Relaxed structures from a DFT study of these cases:
- (benzene)(1,3-cyclohexadiene)ruthenium adsorbed on a full inhibitor layer of aniline (bound by aniline → C6H6N* + ½ H2; 1.9 per nm²) on bare Ru(0001)
- the reaction Ru(C6H6)(chd) → C12H13Ru* + H* (by C-H scission; Ru(C6H6)(chd) = (benzene)(1,3-cyclohexadiene)ruthenium) at a full inhibitor layer of aniline (bound by aniline → C6H6N* + ½ H2; 1.9 per nm²) on bare Ru(0001)
- the reaction Ru(C6H6)(chd) → Ru(chd)* + C6H6* (Ru(C6H6)(chd) = (benzene)(1,3-cyclohexadiene)ruthenium) at a full inhibitor layer of aniline (bound by aniline → C6H6N* + ½ H2; 1.9 per nm²) on bare Ru(0001)
- the reaction [C6H6N]* + Ru(C6H6)(chd) → [C6H6N]Ru(C6H6)* + chd (Ru(C6H6)(chd) = (benzene)(1,3-cyclohexadiene)ruthenium) at a full inhibitor layer of aniline (bound by aniline → C6H6N* + ½ H2; 1.9 per nm²) on bare Ru(0001)
- (benzene)(1,3-cyclohexadiene)ruthenium adsorbed on a full inhibitor layer of aniline (bound by aniline → C6H6N* + ½ H2; 1.9 per nm²), less one molecule per cell, on bare Ru(0001)
- the reaction Ru(C6H6)(chd) → C12H13Ru* + H* (by C-H scission; Ru(C6H6)(chd) = (benzene)(1,3-cyclohexadiene)ruthenium) at a full inhibitor layer of aniline (bound by aniline → C6H6N* + ½ H2; 1.9 per nm²), less one molecule per cell, on bare Ru(0001)

They can include metastable forms and reference structures, such as a clean host or a free molecule. Learned potentials proposed many of the starting structures, and made any amorphous part.

A slab (C30H32N3Ru101), relaxed in r2SCAN+rVV10 with the first 50 atoms held:
166
Lattice="13.485 0 0 -6.7425 11.6784 0 0 0 27.5" pbc="T T F"
Ru 0 1.557 6
Ru 2.697 1.557 6
Ru 5.394 1.557 6
Ru 8.091 1.557 6
Ru 10.788 1.557 6
Ru -1.349 3.893 6
Ru 1.348 3.893 6
Ru 4.045 3.893 6
Ru 6.742 3.893 6
Ru 9.439 3.893 6
Ru -2.697 6.229 6
Ru 0 6.229 6
Ru 2.697 6.229 6
Ru 5.394 6.229 6
Ru 8.091 6.229 6
Ru -4.046 8.564 6
Ru -1.349 8.564 6
Ru 1.348 8.564 6
Ru 4.045 8.564 6
Ru 6.742 8.564 6
Ru -5.394 10.9 6
Ru -2.697 10.9 6
Ru 0 10.9 6
Ru 2.697 10.9 6
Ru 5.394 10.9 6
Ru 1.348 0.779 8.126
Ru 4.045 0.779 8.126
Ru 6.742 0.779 8.126
Ru 9.439 0.779 8.126
Ru 12.136 0.779 8.126
Ru 0 3.114 8.126
Ru 2.697 3.114 8.126
Ru 5.394 3.114 8.126
Ru 8.091 3.114 8.126
Ru 10.788 3.114 8.126
Ru -1.349 5.45 8.126
Ru 1.348 5.45 8.126
Ru 4.045 5.45 8.126
Ru 6.742 5.45 8.126
Ru 9.439 5.45 8.126
Ru -2.697 7.786 8.126
Ru 0 7.786 8.126
Ru 2.697 7.786 8.126
Ru 5.394 7.786 8.126
Ru 8.091 7.786 8.126
Ru -4.046 10.121 8.126
Ru -1.349 10.121 8.126
Ru 1.348 10.121 8.126
Ru 4.045 10.121 8.126
Ru 6.742 10.121 8.126
Ru 2.688 1.569 10.243
Ru 10.789 1.56 10.238
Ru -1.35 3.888 10.25
Ru 1.35 3.915 10.245
Ru 9.444 3.893 10.246
Ru 5.401 6.23 10.231
Ru -1.36 8.567 10.23
Ru 4.06 8.564 10.225
Ru -5.397 10.905 10.25
Ru -2.7 10.909 10.215
Ru 2.688 10.89 10.238
Ru 5.409 10.903 10.228
Ru 8.092 1.545 10.255
Ru -0.008 1.562 10.26
Ru 5.394 1.552 10.255
Ru 4.048 3.891 10.255
Ru 6.744 3.891 10.25
Ru -2.698 6.229 10.255
Ru 0.005 6.246 10.252
Ru 2.698 6.237 10.263
Ru 8.09 6.237 10.251
Ru -4.046 8.562 10.252
Ru 1.353 8.559 10.277
Ru 6.749 8.558 10.261
Ru 0.005 10.895 10.272
Ru 1.355 0.807 12.285
Ru 6.746 0.793 12.342
Ru 9.415 0.78 12.334
Ru 4.016 0.852 12.302
Ru 0.006 3.124 12.265
Ru 5.432 3.115 12.286
Ru 8.108 3.102 12.259
Ru 2.614 3.174 12.328
Ru 10.783 3.16 12.326
Ru 4.096 5.443 12.333
Ru 9.49 5.42 12.275
Ru -1.376 5.457 12.288
Ru -2.671 7.747 12.286
Ru 2.776 7.772 12.341
Ru 8.145 7.792 12.345
Ru -4.052 10.132 12.315
Ru -1.354 10.117 12.304
Ru 4.062 10.126 12.285
Ru 6.75 10.135 12.287
Ru 12.184 0.796 12.391
Ru 1.347 5.438 12.437
Ru 6.806 5.383 12.364
Ru -0.099 7.732 12.355
Ru 5.407 7.792 12.356
Ru 1.359 10.079 12.351
N 1.783 4.181 14.064
Ru 1.297 7.909 14.209
C 10.942 1.739 14.34
C 5.325 0.126 14.417
C 2.84 0.166 14.353
C 4.092 0.873 14.426
C 5.884 4.77 14.396
C -1.473 10.359 14.445
C 4.136 10.55 14.398
C 2.914 11.321 14.415
C 5.392 11.278 14.417
N 6.507 0.813 14.469
C 12.169 1.018 14.529
C 9.668 1.065 14.458
H 2.638 4.528 14.479
C 4.617 5.477 14.46
C 7.119 5.478 14.494
C 4.652 6.913 14.498
C 7.124 6.923 14.453
C 5.863 7.647 14.478
N 8.261 7.655 14.496
C -2.737 9.688 14.459
C -3.962 10.412 14.468
H 1.935 0.728 14.608
H 10.961 2.813 14.565
H 5.89 3.712 14.675
H -0.696 5.019 14.652
H 9.058 7.041 14.671
H -2.754 8.638 14.743
H 6.295 10.734 14.704
H 2.026 10.765 14.713
H 7.233 0.181 14.8
H 8.819 1.615 14.849
H 4.131 1.888 14.808
H 8.023 4.975 14.827
H -0.591 9.829 14.778
H -0.442 1.526 14.913
H 3.753 7.404 14.85
H 5.909 8.635 14.919
H 4.092 9.579 14.874
H -4.847 9.919 14.85
C 0.952 3.733 15.123
H 3.888 5.038 15.139
C -0.327 4.254 15.332
H 2.476 2.461 15.947
C 1.468 2.839 16.074
H -0.045 6.808 16.126
C 0.945 7.254 16.213
C 1.072 8.682 16.234
H 0.137 9.234 16.292
C -1.074 3.876 16.443
H -2.057 4.312 16.591
H 4.124 8.63 16.592
C 1.97 6.439 16.843
H 2.421 10.289 16.829
H 1.805 5.368 16.887
C 2.126 9.285 17.148
C 0.718 2.462 17.178
C -0.563 2.973 17.367
C 3.082 6.96 17.392
C 3.375 8.425 17.368
H 3.817 6.303 17.847
H 1.141 1.771 17.898
H 1.634 9.417 18.122
H -1.147 2.682 18.231
H 3.864 8.726 18.301

A slab (C30H32N3Ru101), relaxed in r2SCAN+rVV10 with the first 50 atoms held:
166
Lattice="13.485 0 0 -6.7425 11.6784 0 0 0 27.5" pbc="T T F"
Ru 0 1.557 6
Ru 2.697 1.557 6
Ru 5.394 1.557 6
Ru 8.091 1.557 6
Ru 10.788 1.557 6
Ru -1.349 3.893 6
Ru 1.348 3.893 6
Ru 4.045 3.893 6
Ru 6.742 3.893 6
Ru 9.439 3.893 6
Ru -2.697 6.229 6
Ru 0 6.229 6
Ru 2.697 6.229 6
Ru 5.394 6.229 6
Ru 8.091 6.229 6
Ru -4.046 8.564 6
Ru -1.349 8.564 6
Ru 1.348 8.564 6
Ru 4.045 8.564 6
Ru 6.742 8.564 6
Ru -5.394 10.9 6
Ru -2.697 10.9 6
Ru 0 10.9 6
Ru 2.697 10.9 6
Ru 5.394 10.9 6
Ru 1.348 0.779 8.126
Ru 4.045 0.779 8.126
Ru 6.742 0.779 8.126
Ru 9.439 0.779 8.126
Ru 12.136 0.779 8.126
Ru 0 3.114 8.126
Ru 2.697 3.114 8.126
Ru 5.394 3.114 8.126
Ru 8.091 3.114 8.126
Ru 10.788 3.114 8.126
Ru -1.349 5.45 8.126
Ru 1.348 5.45 8.126
Ru 4.045 5.45 8.126
Ru 6.742 5.45 8.126
Ru 9.439 5.45 8.126
Ru -2.697 7.786 8.126
Ru 0 7.786 8.126
Ru 2.697 7.786 8.126
Ru 5.394 7.786 8.126
Ru 8.091 7.786 8.126
Ru -4.046 10.121 8.126
Ru -1.349 10.121 8.126
Ru 1.348 10.121 8.126
Ru 4.045 10.121 8.126
Ru 6.742 10.121 8.126
Ru 2.682 1.561 10.239
Ru 10.79 1.564 10.245
Ru 1.341 3.919 10.242
Ru 4.059 3.904 10.237
Ru 6.747 3.886 10.242
Ru 9.449 3.897 10.243
Ru 5.397 6.224 10.226
Ru -1.363 8.563 10.221
Ru 4.054 8.564 10.223
Ru -5.391 10.907 10.249
Ru -2.702 10.908 10.215
Ru 2.692 10.891 10.236
Ru 5.413 10.911 10.232
Ru 5.398 1.549 10.253
Ru 8.091 1.546 10.255
Ru -0.014 1.565 10.269
Ru -1.347 3.884 10.253
Ru -2.708 6.236 10.256
Ru 0.009 6.241 10.264
Ru 2.701 6.244 10.271
Ru 8.088 6.233 10.26
Ru -4.048 8.564 10.26
Ru 1.351 8.559 10.286
Ru 6.749 8.56 10.255
Ru 0.004 10.899 10.27
Ru 2.721 3.139 12.23
Ru 1.37 0.818 12.295
Ru 4.021 0.846 12.309
Ru 6.746 0.794 12.345
Ru 9.416 0.779 12.343
Ru 5.418 3.122 12.28
Ru 8.127 3.107 12.259
Ru 10.78 3.137 12.308
Ru 0.088 3.163 12.316
Ru 9.463 5.42 12.275
Ru -1.389 5.456 12.336
Ru -2.691 7.768 12.285
Ru -0.1 7.77 12.35
Ru 2.771 7.764 12.342
Ru 5.405 7.783 12.303
Ru 8.105 7.792 12.347
Ru -4.056 10.128 12.329
Ru -1.357 10.117 12.298
Ru 1.359 10.094 12.348
Ru 4.063 10.124 12.283
Ru 6.753 10.131 12.287
Ru 12.188 0.815 12.404
Ru 1.329 5.428 12.428
Ru 4.068 5.438 12.358
Ru 6.794 5.378 12.364
N 0.787 4.184 14.11
H -1.109 6.1 14.11
Ru 1.29 8.004 14.204
C 5.294 0.124 14.418
C 2.806 0.175 14.379
C 4.063 0.875 14.442
C 11.1 1.689 14.352
C 5.837 4.607 14.409
C 6.911 6.859 14.436
C 5.596 7.476 14.424
C -1.514 10.353 14.434
C 4.069 10.512 14.397
C 5.374 11.133 14.392
C 2.908 11.374 14.425
N 6.48 0.81 14.471
C 12.265 0.869 14.533
C 9.77 1.11 14.457
C 4.524 5.213 14.499
C 7.016 5.42 14.503
C 4.437 6.627 14.497
N 7.992 7.687 14.485
C -2.788 9.69 14.458
C -4.008 10.421 14.488
H 1.91 0.743 14.649
H 11.195 2.747 14.609
H 1.577 3.719 14.551
H 6.238 10.508 14.646
H 5.941 3.552 14.676
H 8.82 7.147 14.734
H -2.807 8.64 14.747
H 7.205 0.181 14.81
H 4.102 1.882 14.844
H 7.949 4.983 14.849
C -1.311 5.196 14.767
H 3.51 7.062 14.85
H -0.644 9.817 14.787
H 1.993 10.886 14.752
H -0.308 1.298 14.926
H 8.97 1.717 14.867
H 5.557 8.442 14.913
H 3.951 9.537 14.851
H -4.898 9.933 14.865
C -0.233 4.337 15.045
H 3.718 4.648 14.954
H -3.191 5.969 15.425
C -2.386 5.277 15.65
H -0.158 7.07 16.143
C -0.252 3.606 16.242
C 0.871 7.416 16.217
C 1.137 8.825 16.231
H 0.267 9.474 16.296
H 0.583 2.951 16.477
H 4.156 8.455 16.538
C -2.416 4.519 16.812
C 1.815 6.5 16.836
H 2.645 10.287 16.821
H 1.546 5.449 16.862
C -1.329 3.697 17.111
C 2.255 9.316 17.137
C 3.413 8.334 17.338
C 2.977 6.906 17.377
H 10.23 4.589 17.493
H 3.655 6.178 17.812
H -1.324 3.119 18.027
H 1.787 9.49 18.116
H 3.955 8.591 18.254

A slab (C18H18N3Ru100), relaxed in r2SCAN+rVV10 with the first 50 atoms held:
139
Lattice="13.485 0 0 -6.7425 11.6784 0 0 0 22.5" pbc="T T F"
Ru 0 1.557 6
Ru 2.697 1.557 6
Ru 5.394 1.557 6
Ru 8.091 1.557 6
Ru 10.788 1.557 6
Ru -1.349 3.893 6
Ru 1.348 3.893 6
Ru 4.045 3.893 6
Ru 6.742 3.893 6
Ru 9.439 3.893 6
Ru -2.697 6.229 6
Ru 0 6.229 6
Ru 2.697 6.229 6
Ru 5.394 6.229 6
Ru 8.091 6.229 6
Ru -4.046 8.564 6
Ru -1.349 8.564 6
Ru 1.348 8.564 6
Ru 4.045 8.564 6
Ru 6.742 8.564 6
Ru -5.394 10.9 6
Ru -2.697 10.9 6
Ru 0 10.9 6
Ru 2.697 10.9 6
Ru 5.394 10.9 6
Ru 1.348 0.779 8.126
Ru 4.045 0.779 8.126
Ru 6.742 0.779 8.126
Ru 9.439 0.779 8.126
Ru 12.136 0.779 8.126
Ru 0 3.114 8.126
Ru 2.697 3.114 8.126
Ru 5.394 3.114 8.126
Ru 8.091 3.114 8.126
Ru 10.788 3.114 8.126
Ru -1.349 5.45 8.126
Ru 1.348 5.45 8.126
Ru 4.045 5.45 8.126
Ru 6.742 5.45 8.126
Ru 9.439 5.45 8.126
Ru -2.697 7.786 8.126
Ru 0 7.786 8.126
Ru 2.697 7.786 8.126
Ru 5.394 7.786 8.126
Ru 8.091 7.786 8.126
Ru -4.046 10.121 8.126
Ru -1.349 10.121 8.126
Ru 1.348 10.121 8.126
Ru 4.045 10.121 8.126
Ru 6.742 10.121 8.126
Ru -0.003 1.552 10.24
Ru 2.688 1.554 10.234
Ru -1.351 3.876 10.211
Ru 1.358 3.901 10.232
Ru 4.053 3.897 10.241
Ru -2.711 6.235 10.244
Ru 0.026 6.234 10.238
Ru 5.393 6.224 10.231
Ru -1.348 8.557 10.248
Ru 4.032 8.564 10.238
Ru -2.694 10.9 10.231
Ru 5.398 1.547 10.258
Ru 8.096 1.558 10.257
Ru 10.795 1.558 10.254
Ru 6.752 3.892 10.252
Ru 9.445 3.897 10.262
Ru 2.701 6.237 10.262
Ru 8.095 6.227 10.294
Ru -4.05 8.565 10.275
Ru 1.347 8.568 10.254
Ru 6.745 8.561 10.25
Ru -5.388 10.902 10.255
Ru -0.004 10.905 10.265
Ru 2.697 10.91 10.255
Ru 5.401 10.898 10.253
Ru 12.149 0.735 12.286
Ru 1.315 0.799 12.294
Ru 4.028 0.825 12.315
Ru 6.775 0.805 12.344
Ru 9.461 0.753 12.289
Ru 0.09 3.142 12.286
Ru 2.705 3.109 12.252
Ru 5.392 3.119 12.277
Ru 8.104 3.118 12.288
Ru 6.73 5.432 12.327
Ru -1.33 5.511 12.256
Ru -2.7 7.782 12.289
Ru 0.064 7.783 12.275
Ru 2.659 7.827 12.327
Ru 5.354 7.844 12.306
Ru -4.05 10.142 12.33
Ru 1.395 10.114 12.289
Ru 4.035 10.172 12.285
Ru 6.73 10.159 12.287
Ru 10.792 3.039 12.413
Ru 1.316 5.403 12.362
Ru 4.036 5.415 12.377
Ru 9.466 5.455 12.443
Ru 8.072 7.8 12.37
Ru -1.313 10.073 12.358
N 0.468 4.281 14.071
C -0.923 4.439 14.26
C 5.474 0.103 14.44
C 4.185 0.769 14.449
C -1.77 3.254 14.426
C -1.489 5.743 14.391
C 6.534 7.07 14.431
C 4.055 7.272 14.367
C 5.351 7.892 14.437
C -3.765 11.669 14.432
N 6.603 0.868 14.473
C 10.307 3.392 14.543
C 9.712 4.719 14.546
C 5.064 5.039 14.493
C 6.392 5.621 14.455
C 3.901 5.847 14.513
C -2.936 5.868 14.485
N 7.751 7.696 14.489
C -2.46 9.596 14.469
C -3.745 10.241 14.486
C -1.235 10.332 14.507
H 3.191 7.898 14.62
H 2.047 0.493 14.699
H 7.402 0.305 14.766
H -1.286 2.347 14.774
H 0.93 3.698 14.764
H 4.991 4.008 14.832
H -0.854 6.547 14.751
H 8.436 7.014 14.799
H -2.416 8.553 14.771
H 5.449 8.905 14.812
H 4.162 1.773 14.858
H 2.959 5.462 14.884
H -3.302 6.787 14.928
H -4.602 9.695 14.87
H -0.337 9.864 14.898
H 9.733 2.581 14.979
H 7.152 5.059 14.979
H 8.771 4.813 15.066

A slab (C24H24N3Ru101), relaxed in r2SCAN+rVV10 with the first 50 atoms held:
152
Lattice="13.485 0 0 -6.7425 11.6784 0 0 0 27.5" pbc="T T F"
Ru 0 1.557 6
Ru 2.697 1.557 6
Ru 5.394 1.557 6
Ru 8.091 1.557 6
Ru 10.788 1.557 6
Ru -1.349 3.893 6
Ru 1.348 3.893 6
Ru 4.045 3.893 6
Ru 6.742 3.893 6
Ru 9.439 3.893 6
Ru -2.697 6.229 6
Ru 0 6.229 6
Ru 2.697 6.229 6
Ru 5.394 6.229 6
Ru 8.091 6.229 6
Ru -4.046 8.564 6
Ru -1.349 8.564 6
Ru 1.348 8.564 6
Ru 4.045 8.564 6
Ru 6.742 8.564 6
Ru -5.394 10.9 6
Ru -2.697 10.9 6
Ru 0 10.9 6
Ru 2.697 10.9 6
Ru 5.394 10.9 6
Ru 1.348 0.779 8.126
Ru 4.045 0.779 8.126
Ru 6.742 0.779 8.126
Ru 9.439 0.779 8.126
Ru 12.136 0.779 8.126
Ru 0 3.114 8.126
Ru 2.697 3.114 8.126
Ru 5.394 3.114 8.126
Ru 8.091 3.114 8.126
Ru 10.788 3.114 8.126
Ru -1.349 5.45 8.126
Ru 1.348 5.45 8.126
Ru 4.045 5.45 8.126
Ru 6.742 5.45 8.126
Ru 9.439 5.45 8.126
Ru -2.697 7.786 8.126
Ru 0 7.786 8.126
Ru 2.697 7.786 8.126
Ru 5.394 7.786 8.126
Ru 8.091 7.786 8.126
Ru -4.046 10.121 8.126
Ru -1.349 10.121 8.126
Ru 1.348 10.121 8.126
Ru 4.045 10.121 8.126
Ru 6.742 10.121 8.126
Ru 2.693 1.561 10.237
Ru -1.348 3.889 10.243
Ru 1.349 3.9 10.244
Ru 6.742 3.884 10.232
Ru 9.431 3.893 10.241
Ru 5.397 6.231 10.222
Ru -1.347 8.555 10.235
Ru 1.353 8.558 10.245
Ru 4.043 8.569 10.242
Ru 6.748 8.563 10.246
Ru -2.698 10.908 10.226
Ru 0 10.904 10.236
Ru 2.709 10.914 10.249
Ru 5.399 1.549 10.267
Ru 0.002 1.555 10.26
Ru 8.102 1.564 10.26
Ru 10.793 1.56 10.272
Ru 4.051 3.887 10.25
Ru -2.703 6.224 10.262
Ru 0.004 6.21 10.265
Ru 2.703 6.23 10.257
Ru 8.084 6.231 10.271
Ru -4.043 8.563 10.26
Ru -5.384 10.902 10.252
Ru 5.4 10.905 10.258
Ru 6.742 0.72 12.345
Ru 12.165 0.733 12.305
Ru 1.369 0.768 12.29
Ru 2.71 3.126 12.27
Ru 5.407 3.112 12.292
Ru 8.079 3.181 12.343
Ru 4.059 5.438 12.316
Ru 6.78 5.408 12.338
Ru 9.442 5.442 12.291
Ru -1.356 5.492 12.335
Ru -2.693 7.778 12.284
Ru 0.024 7.81 12.268
Ru 2.68 7.836 12.291
Ru 5.385 7.837 12.316
Ru 8.105 7.797 12.348
Ru -4.031 10.114 12.349
Ru -1.331 10.083 12.291
Ru 1.391 10.067 12.268
Ru 4.03 10.178 12.295
Ru 6.731 10.157 12.283
Ru 9.514 0.718 12.385
Ru 4.025 0.836 12.385
Ru 0.038 3.073 12.367
Ru 10.792 3.115 12.381
Ru 1.379 5.494 12.353
Ru 8.15 1.737 14.256
N 6.76 0.245 14.424
C 5.534 4.895 14.428
C 4.317 7.027 14.407
C 6.805 7.038 14.446
C 2.999 0.31 14.453
C 4.349 0.808 14.515
C -0.85 2.586 14.468
C 11.304 3.141 14.503
C 0.295 3.431 14.487
C -2.344 4.557 14.475
C 0.123 4.874 14.46
C -1.212 5.437 14.489
N 1.244 5.632 14.503
C 4.286 5.594 14.466
C 6.785 5.589 14.484
N 7.969 7.745 14.495
C 5.549 7.761 14.452
C -2.948 9.655 14.457
C -1.577 10.119 14.455
C -4.033 10.569 14.501
C -1.313 11.538 14.458
H 0.587 11.088 14.57
H 5.542 3.835 14.685
H 0.998 6.608 14.675
H 8.727 7.108 14.744
H 3.403 7.561 14.675
H 2.206 0.983 14.776
H -0.735 1.545 14.764
H 10.172 4.968 14.757
H 3.391 5.119 14.85
H -3.134 8.631 14.771
H 4.558 1.791 14.921
H 10.527 2.53 14.932
H 1.248 3.077 14.866
H 7.658 5.074 14.874
H -1.326 6.441 14.891
H 5.562 8.771 14.85
H -0.815 9.473 14.883
H -4.988 10.226 14.88
H 9.059 3.481 16.155
H 10.101 1.18 16.262
C 8.449 2.608 16.359
C 9.045 1.321 16.456
C 7.124 2.776 16.819
H 6.669 3.759 16.769
C 8.322 0.265 17.043
H 2.054 10.973 17.139
C 6.429 1.718 17.379
C 7.034 0.46 17.504
H 5.417 1.869 17.736
H -0.252 11.321 17.962

A slab (C24H26N2Ru101), relaxed in r2SCAN+rVV10 with the first 50 atoms held:
153
Lattice="13.485 0 0 -6.7425 11.6784 0 0 0 27.5" pbc="T T F"
Ru 0 1.557 6
Ru 2.697 1.557 6
Ru 5.394 1.557 6
Ru 8.091 1.557 6
Ru 10.788 1.557 6
Ru -1.349 3.893 6
Ru 1.348 3.893 6
Ru 4.045 3.893 6
Ru 6.742 3.893 6
Ru 9.439 3.893 6
Ru -2.697 6.229 6
Ru 0 6.229 6
Ru 2.697 6.229 6
Ru 5.394 6.229 6
Ru 8.091 6.229 6
Ru -4.046 8.564 6
Ru -1.349 8.564 6
Ru 1.348 8.564 6
Ru 4.045 8.564 6
Ru 6.742 8.564 6
Ru -5.394 10.9 6
Ru -2.697 10.9 6
Ru 0 10.9 6
Ru 2.697 10.9 6
Ru 5.394 10.9 6
Ru 1.348 0.779 8.126
Ru 4.045 0.779 8.126
Ru 6.742 0.779 8.126
Ru 9.439 0.779 8.126
Ru 12.136 0.779 8.126
Ru 0 3.114 8.126
Ru 2.697 3.114 8.126
Ru 5.394 3.114 8.126
Ru 8.091 3.114 8.126
Ru 10.788 3.114 8.126
Ru -1.349 5.45 8.126
Ru 1.348 5.45 8.126
Ru 4.045 5.45 8.126
Ru 6.742 5.45 8.126
Ru 9.439 5.45 8.126
Ru -2.697 7.786 8.126
Ru 0 7.786 8.126
Ru 2.697 7.786 8.126
Ru 5.394 7.786 8.126
Ru 8.091 7.786 8.126
Ru -4.046 10.121 8.126
Ru -1.349 10.121 8.126
Ru 1.348 10.121 8.126
Ru 4.045 10.121 8.126
Ru 6.742 10.121 8.126
Ru 2.694 1.559 10.242
Ru 10.791 1.552 10.245
Ru 1.356 3.907 10.223
Ru 4.058 3.894 10.241
Ru 6.741 3.884 10.246
Ru 9.426 3.902 10.224
Ru 5.394 6.23 10.226
Ru -1.35 8.55 10.24
Ru 4.043 8.555 10.247
Ru -5.391 10.9 10.245
Ru -2.693 10.897 10.22
Ru 2.699 10.907 10.248
Ru -0.009 1.567 10.264
Ru 5.396 1.55 10.262
Ru 8.093 1.551 10.258
Ru -1.349 3.884 10.269
Ru -2.692 6.224 10.267
Ru -0.002 6.221 10.255
Ru 2.704 6.238 10.258
Ru 8.085 6.236 10.266
Ru -4.036 8.555 10.267
Ru 1.346 8.561 10.257
Ru 6.745 8.562 10.258
Ru -0.003 10.906 10.262
Ru 5.397 10.916 10.256
Ru 1.36 0.81 12.295
Ru 4.03 0.828 12.309
Ru 6.755 0.8 12.349
Ru 9.455 0.798 12.348
Ru 0.127 3.078 12.319
Ru 2.652 3.139 12.264
Ru 5.401 3.115 12.292
Ru 8.137 3.118 12.271
Ru 10.697 3.107 12.314
Ru 1.353 5.441 12.285
Ru 4.034 5.432 12.338
Ru 6.777 5.402 12.331
Ru 9.456 5.437 12.282
Ru -2.676 7.748 12.299
Ru 0.043 7.782 12.283
Ru 2.658 7.818 12.303
Ru 5.391 7.812 12.317
Ru -4.046 10.118 12.317
Ru -1.322 10.089 12.334
Ru 1.355 10.07 12.278
Ru 4.032 10.131 12.308
Ru 6.758 10.125 12.273
Ru -1.331 5.425 12.422
Ru 8.112 7.778 12.359
Ru 12.204 0.774 12.456
H -1.349 6.241 14.056
C 4.315 11.466 14.207
H 4.092 10.36 14.275
C 2.879 0.064 14.383
C 5.37 0.075 14.434
C 4.115 0.794 14.44
Ru -1.533 3.23 14.379
C 5.528 4.787 14.429
C 4.299 6.92 14.436
C 6.795 6.937 14.446
C 12.404 0.182 14.545
C 9.933 0.662 14.5
N 6.528 0.797 14.482
C 4.276 5.489 14.49
C 6.779 5.489 14.484
C 5.534 7.659 14.451
N 7.948 7.66 14.501
C -2.648 9.611 14.459
C -3.895 10.31 14.472
C -1.39 10.3 14.483
H 1.969 0.612 14.642
H 5.542 3.728 14.699
C -1.116 5.293 14.726
H 1.028 5.738 14.709
H 3.389 7.452 14.716
H -2.657 8.557 14.742
H 6.406 11.064 14.657
H 9.018 0.148 14.786
H 7.278 0.187 14.8
H 4.121 1.801 14.845
H 8.723 7.045 14.756
H -4.772 9.793 14.844
H 3.406 4.984 14.896
H 7.657 4.978 14.869
H 5.554 8.646 14.9
H -0.52 9.796 14.894
H 10.281 5.161 15.213
C 10.212 1.848 15.296
C 0.209 5.388 15.344
C 12.585 1.358 15.391
H 9.356 2.419 15.64
C -2.21 4.875 15.563
H 0.068 1.483 15.867
C 11.443 1.975 15.988
C 0.444 5.089 16.632
H 11.5 2.487 16.936
H 1.455 5.164 17.019
C -2.036 4.957 17.064
H -2.254 5.995 17.352
H 10.702 4.347 17.582
C -0.626 4.612 17.558
H -0.512 3.527 17.697
H -0.473 5.038 18.554
